Relaxed structures from a DFT study of the ligand transfer Cl* + Al(CH3)3 → CH3* + AlCl(CH3)2, which hands CH3 to a top Hf atom (originally bonded to 4 O and 3 Cl) on chlorinated monoclinic HfO2(-111), with 9.2 Cl per nm²

They can include metastable forms and reference structures, such as a clean host or a free molecule. Learned potentials proposed many of the starting structures, and made any amorphous part.

A molecule (1 Al, 3 C and 9 H atoms), relaxed in r2SCAN+rVV10:
13
pbc="F F F"
Al -0.012 0.014 -0.006
C -0.034 -0.968 -1.694
H -0.851 -1.687 -1.775
H -0.096 -0.294 -2.554
H 0.9 -1.527 -1.823
C -1.199 -0.528 1.448
H -1.017 -1.57 1.735
H -1.103 0.08 2.35
H -2.247 -0.488 1.136
C 1.219 1.51 0.24
H 0.716 2.384 0.664
H 2.005 1.246 0.957
H 1.718 1.827 -0.678

A slab (1 Al, 3 C, 24 Cl, 9 H, 36 Hf and 60 O atoms), relaxed in r2SCAN+rVV10 with the first 42 atoms held:
133
Lattice="11.8704 0 0 -4.9449 11.0328 0 0 0 30" pbc="T T F"
Cl 4.511 2.11 6
Cl -1.092 5.788 6.001
Cl 5.171 9.465 6
Cl -0.351 2.509 6.469
Cl 5.913 6.187 6.468
Cl 0.31 9.863 6.469
Cl 7.944 3.608 6.684
Cl 2.34 7.286 6.684
Cl -3.265 10.963 6.684
Cl 7.888 0.628 6.99
Cl 2.283 4.305 6.99
Cl -3.322 7.982 6.99
O 10.39 0.469 8.192
Hf 9.594 2.335 8.177
O 4.785 4.146 8.191
Hf 3.989 6.012 8.177
O -0.821 7.824 8.192
Hf -1.616 9.69 8.177
Hf 3.752 2.41 8.281
Hf -1.853 6.087 8.281
Hf 4.413 9.765 8.281
O 4.139 0.48 8.472
O -1.466 4.158 8.473
O 4.799 7.835 8.473
Hf 6.124 0.074 8.667
Hf 0.519 3.752 8.666
Hf 6.784 7.429 8.666
O 1.78 2.051 8.759
O 8.045 5.729 8.76
O 2.44 9.406 8.759
Hf 0.452 0.42 8.874
Hf 6.717 4.098 8.874
Hf 1.112 7.775 8.874
O 5.896 2.092 9.122
O 0.29 5.77 9.121
O 6.556 9.447 9.121
O -0.585 2.196 9.509
O 5.681 5.873 9.509
O 0.076 9.551 9.509
O 8.383 2.891 9.671
O 2.777 6.569 9.671
O -2.828 10.246 9.671
O 3.758 2.923 10.387
O -1.847 6.598 10.389
O 4.422 10.276 10.39
O 6.625 0.19 10.746
O 1.017 3.867 10.748
O 7.285 7.545 10.747
O 0.229 0.288 10.986
O 6.496 3.968 10.985
O 0.889 7.644 10.985
Hf 5.435 2.035 11.283
Hf -0.167 5.71 11.284
Hf 6.105 9.383 11.278
O 4.192 0.409 11.45
O -1.414 4.085 11.453
O 4.854 7.766 11.451
Hf -0.273 2.315 11.624
Hf 5.993 5.993 11.625
Hf 0.386 9.669 11.622
Hf 8.528 3.477 11.669
Hf 2.923 7.155 11.666
Hf -2.683 10.833 11.668
O 9.671 1.687 11.834
O 4.068 5.371 11.826
O -1.538 9.047 11.826
Hf 8.42 0.062 11.974
Hf 2.824 3.742 11.982
Hf -2.78 7.417 11.984
O 1.754 1.822 12.296
O 8.02 5.496 12.301
O 2.416 9.176 12.292
O 7.236 1.908 12.516
O 1.635 5.587 12.514
O -3.971 9.262 12.517
O 4.497 2.847 12.881
O -1.109 6.522 12.882
O 5.158 10.194 12.885
O -0.13 2.896 13.646
O 6.143 6.587 13.644
O 0.544 10.261 13.639
O 3.241 7.269 13.748
O -2.363 10.942 13.747
O 8.848 3.576 13.753
O 7.981 0.001 14.138
O 2.366 3.679 14.146
O -3.236 7.357 14.149
Hf 1.552 1.679 14.413
Hf 7.813 5.355 14.417
Hf 2.205 9.029 14.412
O 0.21 0.059 14.49
O 6.475 3.737 14.508
O 0.867 7.412 14.501
Hf 7.731 2.023 14.571
Hf 2.127 5.701 14.574
Hf -3.47 9.377 14.577
O 9.712 1.612 14.844
O 4.115 5.301 14.792
O -1.485 8.978 14.793
Hf 5.17 10.713 14.947
Hf 4.503 3.373 14.993
Hf -1.104 7.047 14.993
O 3.472 1.631 15.106
Hf -1.353 3.441 15.144
O -2.138 5.304 15.103
Hf 4.909 7.122 15.141
O 4.118 8.988 15.131
Hf -0.689 10.8 15.134
Cl 5.99 1.465 16.268
Cl 0.373 5.142 16.268
Cl 6.632 8.853 16.266
Cl 0.313 2.16 16.609
Cl 6.579 5.865 16.607
Cl 0.973 9.52 16.606
Cl 8.58 3.278 16.809
Cl 2.962 6.922 16.785
Cl -2.615 10.62 16.791
Cl 9.338 0.011 17.295
Cl 3.788 3.674 17.28
Cl -1.849 7.354 17.274
H 4.909 7.762 18.939
H -4.326 9.652 19.037
H 0.42 0.374 19.11
H 3.308 8.391 19.344
C 4.366 8.427 19.62
C 7.035 10.462 19.566
Al 5.084 10.255 19.673
H 9.339 1.64 20.239
H 7.918 0.597 20.253
C 8.978 0.645 20.518
H 4.441 7.966 20.612
H -4.423 10.468 20.582
H 9.03 0.59 21.611

A slab (1 Al, 3 C, 24 Cl, 9 H, 36 Hf and 60 O atoms), relaxed in r2SCAN+rVV10 with the first 42 atoms held:
133
Lattice="11.8704 0 0 -4.9449 11.0328 0 0 0 30" pbc="T T F"
Cl 4.511 2.11 6
Cl -1.092 5.788 6.001
Cl 5.171 9.465 6
Cl -0.351 2.509 6.469
Cl 5.913 6.187 6.468
Cl 0.31 9.863 6.469
Cl 7.944 3.608 6.684
Cl 2.34 7.286 6.684
Cl -3.265 10.963 6.684
Cl 7.888 0.628 6.99
Cl 2.283 4.305 6.99
Cl -3.322 7.982 6.99
O 10.39 0.469 8.192
Hf 9.594 2.335 8.177
O 4.785 4.146 8.191
Hf 3.989 6.012 8.177
O -0.821 7.824 8.192
Hf -1.616 9.69 8.177
Hf 3.752 2.41 8.281
Hf -1.853 6.087 8.281
Hf 4.413 9.765 8.281
O 4.139 0.48 8.472
O -1.466 4.158 8.473
O 4.799 7.835 8.473
Hf 6.124 0.074 8.667
Hf 0.519 3.752 8.666
Hf 6.784 7.429 8.666
O 1.78 2.051 8.759
O 8.045 5.729 8.76
O 2.44 9.406 8.759
Hf 0.452 0.42 8.874
Hf 6.717 4.098 8.874
Hf 1.112 7.775 8.874
O 5.896 2.092 9.122
O 0.29 5.77 9.121
O 6.556 9.447 9.121
O -0.585 2.196 9.509
O 5.681 5.873 9.509
O 0.076 9.551 9.509
O 8.383 2.891 9.671
O 2.777 6.569 9.671
O -2.828 10.246 9.671
O 3.759 2.921 10.388
O -1.844 6.598 10.389
O 4.419 10.278 10.388
O 6.622 0.19 10.748
O 1.019 3.867 10.746
O 7.284 7.546 10.746
O 0.23 0.29 10.986
O 6.494 3.967 10.985
O 0.889 7.643 10.986
Hf 5.438 2.032 11.284
Hf -0.161 5.706 11.277
Hf 6.095 9.39 11.284
O 4.852 7.764 11.449
O 4.191 0.408 11.452
O -1.412 4.088 11.451
Hf -0.273 2.315 11.626
Hf 5.99 5.992 11.623
Hf 0.387 9.67 11.624
Hf 8.528 3.477 11.668
Hf 2.922 7.156 11.668
Hf -2.683 10.833 11.669
O 9.673 1.693 11.828
O 4.066 5.37 11.827
O -1.54 9.043 11.833
Hf 8.429 0.064 11.982
Hf 2.826 3.738 11.983
Hf -2.791 7.418 11.973
O 1.754 1.818 12.3
O 8.02 5.498 12.294
O 2.414 9.177 12.295
O 7.239 1.909 12.515
O 1.634 5.585 12.514
O -3.975 9.264 12.515
O 4.497 2.845 12.881
O -1.108 6.517 12.882
O 5.156 10.2 12.883
O -0.124 2.909 13.644
O 6.146 6.585 13.641
O 0.531 10.254 13.645
O 3.244 7.266 13.749
O 8.845 3.589 13.75
O -2.364 10.931 13.753
O 7.973 0.002 14.146
O 2.37 3.68 14.147
O -3.229 7.356 14.135
Hf 1.547 1.677 14.418
Hf 7.809 5.353 14.413
Hf 2.211 9.036 14.413
O 0.208 0.06 14.51
O 6.471 3.735 14.503
O 0.871 7.417 14.483
Hf 7.731 2.024 14.574
Hf 2.134 5.701 14.571
Hf -3.481 9.378 14.57
O 9.718 1.625 14.803
O 4.117 5.301 14.8
O -1.498 8.968 14.841
Hf -1.096 7.036 14.94
Hf 4.5 3.369 14.994
Hf 5.161 10.727 14.998
O 3.469 1.626 15.103
Hf -1.354 3.444 15.143
O -2.146 5.309 15.125
Hf 4.914 7.122 15.138
O 4.127 8.986 15.114
Hf -0.692 10.795 15.145
Cl 5.981 1.461 16.267
Cl 0.367 5.181 16.252
Cl 6.65 8.821 16.268
Cl 0.322 2.193 16.605
Cl 6.577 5.844 16.606
Cl 0.971 9.512 16.607
Cl 8.568 3.253 16.795
Cl 2.982 6.937 16.801
Cl -2.628 10.631 16.811
Cl 3.766 3.667 17.277
Cl -1.891 7.355 17.283
Cl 4.45 11.03 17.284
H -1.38 4.149 18.692
H 0.309 4.516 19.08
H 1.069 7.672 19.185
C -0.727 4.677 19.393
Al -1.219 6.568 19.657
H -0.084 8.898 19.719
H 8.098 6.31 19.909
C 0.239 7.864 19.874
H -3.31 7.982 20.23
H -0.843 4.15 20.348
C -3.007 6.94 20.374
H 0.662 7.816 20.883
H 8.813 6.745 21.45

A slab (1 Al, 3 C, 24 Cl, 9 H, 36 Hf and 60 O atoms), relaxed in r2SCAN+rVV10 with the first 42 atoms held:
133
Lattice="11.8704 0 0 -4.9449 11.0328 0 0 0 30" pbc="T T F"
Cl 4.511 2.11 6
Cl -1.092 5.788 6.001
Cl 5.171 9.465 6
Cl -0.351 2.509 6.469
Cl 5.913 6.187 6.468
Cl 0.31 9.863 6.469
Cl 7.944 3.608 6.684
Cl 2.34 7.286 6.684
Cl -3.265 10.963 6.684
Cl 7.888 0.628 6.99
Cl 2.283 4.305 6.99
Cl -3.322 7.982 6.99
O 10.39 0.469 8.192
Hf 9.594 2.335 8.177
O 4.785 4.146 8.191
Hf 3.989 6.012 8.177
O -0.821 7.824 8.192
Hf -1.616 9.69 8.177
Hf 3.752 2.41 8.281
Hf -1.853 6.087 8.281
Hf 4.413 9.765 8.281
O 4.139 0.48 8.472
O -1.466 4.158 8.473
O 4.799 7.835 8.473
Hf 6.124 0.074 8.667
Hf 0.519 3.752 8.666
Hf 6.784 7.429 8.666
O 1.78 2.051 8.759
O 8.045 5.729 8.76
O 2.44 9.406 8.759
Hf 0.452 0.42 8.874
Hf 6.717 4.098 8.874
Hf 1.112 7.775 8.874
O 5.896 2.092 9.122
O 0.29 5.77 9.121
O 6.556 9.447 9.121
O -0.585 2.196 9.509
O 5.681 5.873 9.509
O 0.076 9.551 9.509
O 8.383 2.891 9.671
O 2.777 6.569 9.671
O -2.828 10.246 9.671
O 3.759 2.923 10.387
O -1.846 6.598 10.388
O 4.422 10.276 10.388
O 6.625 0.19 10.746
O 1.018 3.867 10.748
O 7.285 7.545 10.746
O 0.229 0.288 10.986
O 6.496 3.968 10.985
O 0.889 7.644 10.985
Hf 5.435 2.035 11.284
Hf -0.166 5.71 11.284
Hf 6.105 9.383 11.276
O 4.192 0.409 11.448
O -1.414 4.085 11.452
O 4.854 7.766 11.45
Hf -0.273 2.315 11.624
Hf 5.993 5.993 11.625
Hf 0.386 9.669 11.623
Hf 8.528 3.477 11.669
Hf 2.923 7.155 11.667
Hf -2.682 10.834 11.668
O 9.671 1.688 11.834
O 4.068 5.37 11.827
O -1.538 9.047 11.828
Hf 8.42 0.063 11.973
Hf 2.824 3.741 11.982
Hf -2.779 7.415 11.983
O 1.754 1.822 12.295
O 8.021 5.496 12.299
O 2.415 9.175 12.293
O 7.236 1.909 12.515
O 1.635 5.587 12.515
O -3.971 9.263 12.514
O 4.496 2.845 12.883
O -1.108 6.521 12.881
O 5.158 10.195 12.882
O -0.129 2.899 13.646
O 6.142 6.587 13.643
O 0.542 10.263 13.641
O 3.241 7.267 13.75
O -2.36 10.944 13.749
O 8.848 3.577 13.753
O 7.982 0.001 14.135
O 2.369 3.679 14.146
O -3.233 7.358 14.147
Hf 1.551 1.681 14.415
Hf 7.814 5.355 14.418
Hf 2.205 9.03 14.413
O 0.211 0.063 14.482
O 6.474 3.738 14.509
O 0.867 7.413 14.503
Hf 7.731 2.023 14.57
Hf 2.128 5.701 14.573
Hf -3.471 9.378 14.57
O 9.712 1.612 14.842
O 4.114 5.302 14.802
O -1.487 8.979 14.8
Hf 5.17 10.713 14.94
Hf 4.502 3.372 14.997
Hf -1.104 7.047 14.994
O 3.468 1.631 15.116
Hf -1.352 3.44 15.146
O -2.137 5.304 15.106
Hf 4.913 7.121 15.143
O 4.12 8.987 15.124
Hf -0.689 10.8 15.138
Cl 5.991 1.466 16.267
Cl 0.379 5.137 16.266
Cl 6.633 8.859 16.252
Cl 0.311 2.155 16.608
Cl 6.592 5.872 16.604
Cl 0.975 9.523 16.606
Cl 8.583 3.275 16.812
Cl 2.963 6.93 16.793
Cl -2.622 10.613 16.802
Cl 9.315 0 17.281
Cl 3.8 3.678 17.284
Cl -1.823 7.345 17.28
H 4.858 7.793 18.707
H 6.546 8.187 19.071
H 0.352 0.317 19.19
C 5.512 8.338 19.395
Al 5.005 10.226 19.655
H 11.076 1.526 19.779
C 11.405 0.489 19.897
H 2.452 9.945 19.891
H 7.841 0.592 20.194
H 5.416 7.82 20.357
C 3.208 10.588 20.353
H -0.029 0.408 20.898
H 3.153 10.407 21.432

A slab (1 C, 23 Cl, 3 H, 36 Hf and 60 O atoms), relaxed in r2SCAN+rVV10 with the first 42 atoms held:
123
Lattice="11.8704 0 0 -4.9449 11.0328 0 0 0 30" pbc="T T F"
Cl 4.511 2.11 6
Cl -1.092 5.788 6.001
Cl 5.171 9.465 6
Cl -0.351 2.509 6.469
Cl 5.913 6.187 6.468
Cl 0.31 9.863 6.469
Cl 7.944 3.608 6.684
Cl 2.34 7.286 6.684
Cl -3.265 10.963 6.684
Cl 7.888 0.628 6.99
Cl 2.283 4.305 6.99
Cl -3.322 7.982 6.99
O 10.39 0.469 8.192
Hf 9.594 2.335 8.177
O 4.785 4.146 8.191
Hf 3.989 6.012 8.177
O -0.821 7.824 8.192
Hf -1.616 9.69 8.177
Hf 3.752 2.41 8.281
Hf -1.853 6.087 8.281
Hf 4.413 9.765 8.281
O 4.139 0.48 8.472
O -1.466 4.158 8.473
O 4.799 7.835 8.473
Hf 6.124 0.074 8.667
Hf 0.519 3.752 8.666
Hf 6.784 7.429 8.666
O 1.78 2.051 8.759
O 8.045 5.729 8.76
O 2.44 9.406 8.759
Hf 0.452 0.42 8.874
Hf 6.717 4.098 8.874
Hf 1.112 7.775 8.874
O 5.896 2.092 9.122
O 0.29 5.77 9.121
O 6.556 9.447 9.121
O -0.585 2.196 9.509
O 5.681 5.873 9.509
O 0.076 9.551 9.509
O 8.383 2.891 9.671
O 2.777 6.569 9.671
O -2.828 10.246 9.671
O 3.757 2.921 10.393
O -1.842 6.596 10.391
O 4.423 10.278 10.392
O 6.623 0.192 10.746
O 7.288 7.546 10.748
O 1.021 3.87 10.751
O 0.227 0.288 10.988
O 6.497 3.965 10.987
O 0.887 7.645 10.983
Hf 5.436 2.035 11.279
Hf -0.158 5.71 11.289
Hf 6.099 9.38 11.287
O 4.853 7.761 11.436
O 4.189 0.41 11.45
O -1.411 4.086 11.453
Hf -0.272 2.316 11.623
Hf 5.991 5.994 11.631
Hf 0.383 9.673 11.618
Hf 8.53 3.476 11.667
Hf 2.921 7.151 11.658
Hf -2.685 10.834 11.667
O 9.676 1.685 11.835
O 4.068 5.365 11.816
O -1.541 9.048 11.828
Hf 8.428 0.059 11.979
Hf 2.819 3.748 11.992
Hf -2.781 7.415 11.98
O 1.753 1.821 12.299
O 8.027 5.494 12.294
O 2.407 9.178 12.286
O 7.24 1.905 12.516
O 1.644 5.598 12.522
O -3.974 9.265 12.517
O 4.496 2.837 12.886
O -1.1 6.527 12.887
O 5.14 10.161 12.902
O -0.125 2.903 13.644
O 6.135 6.569 13.642
O 0.533 10.263 13.642
O 3.266 7.284 13.724
O 8.85 3.583 13.751
O -2.374 10.94 13.752
O -3.236 7.356 14.142
O 3.036 11.03 14.146
O 2.371 3.683 14.158
Hf 1.54 1.68 14.414
Hf 7.803 5.36 14.408
Hf 2.203 9.034 14.394
O 0.195 0.057 14.518
O 6.482 3.726 14.504
O 0.885 7.42 14.533
Hf 7.739 2.022 14.567
Hf 2.175 5.726 14.608
Hf -3.486 9.376 14.568
O 9.721 1.616 14.822
O 4.148 5.274 14.77
O -1.498 8.975 14.808
Hf 4.509 3.352 14.973
Hf -1.102 7.044 14.985
Hf 5.142 10.712 15.001
O 3.457 1.622 15.12
Hf -1.354 3.444 15.138
O -2.141 5.307 15.111
Hf 4.862 7.123 15.149
Hf -0.703 10.795 15.134
O 4.058 8.983 15.223
Cl 5.99 1.458 16.256
Cl 0.385 5.167 16.272
Cl 6.63 8.811 16.251
Cl 0.325 2.185 16.61
Cl 6.575 5.838 16.606
Cl 0.972 9.528 16.612
C 3.058 6.819 16.688
Cl 8.592 3.26 16.813
Cl -2.628 10.605 16.812
H 2.404 7.602 17.061
H 2.765 5.879 17.165
H 4.009 7.009 17.239
Cl 9.433 0.01 17.316
Cl 3.81 3.631 17.299
Cl -1.833 7.342 17.282
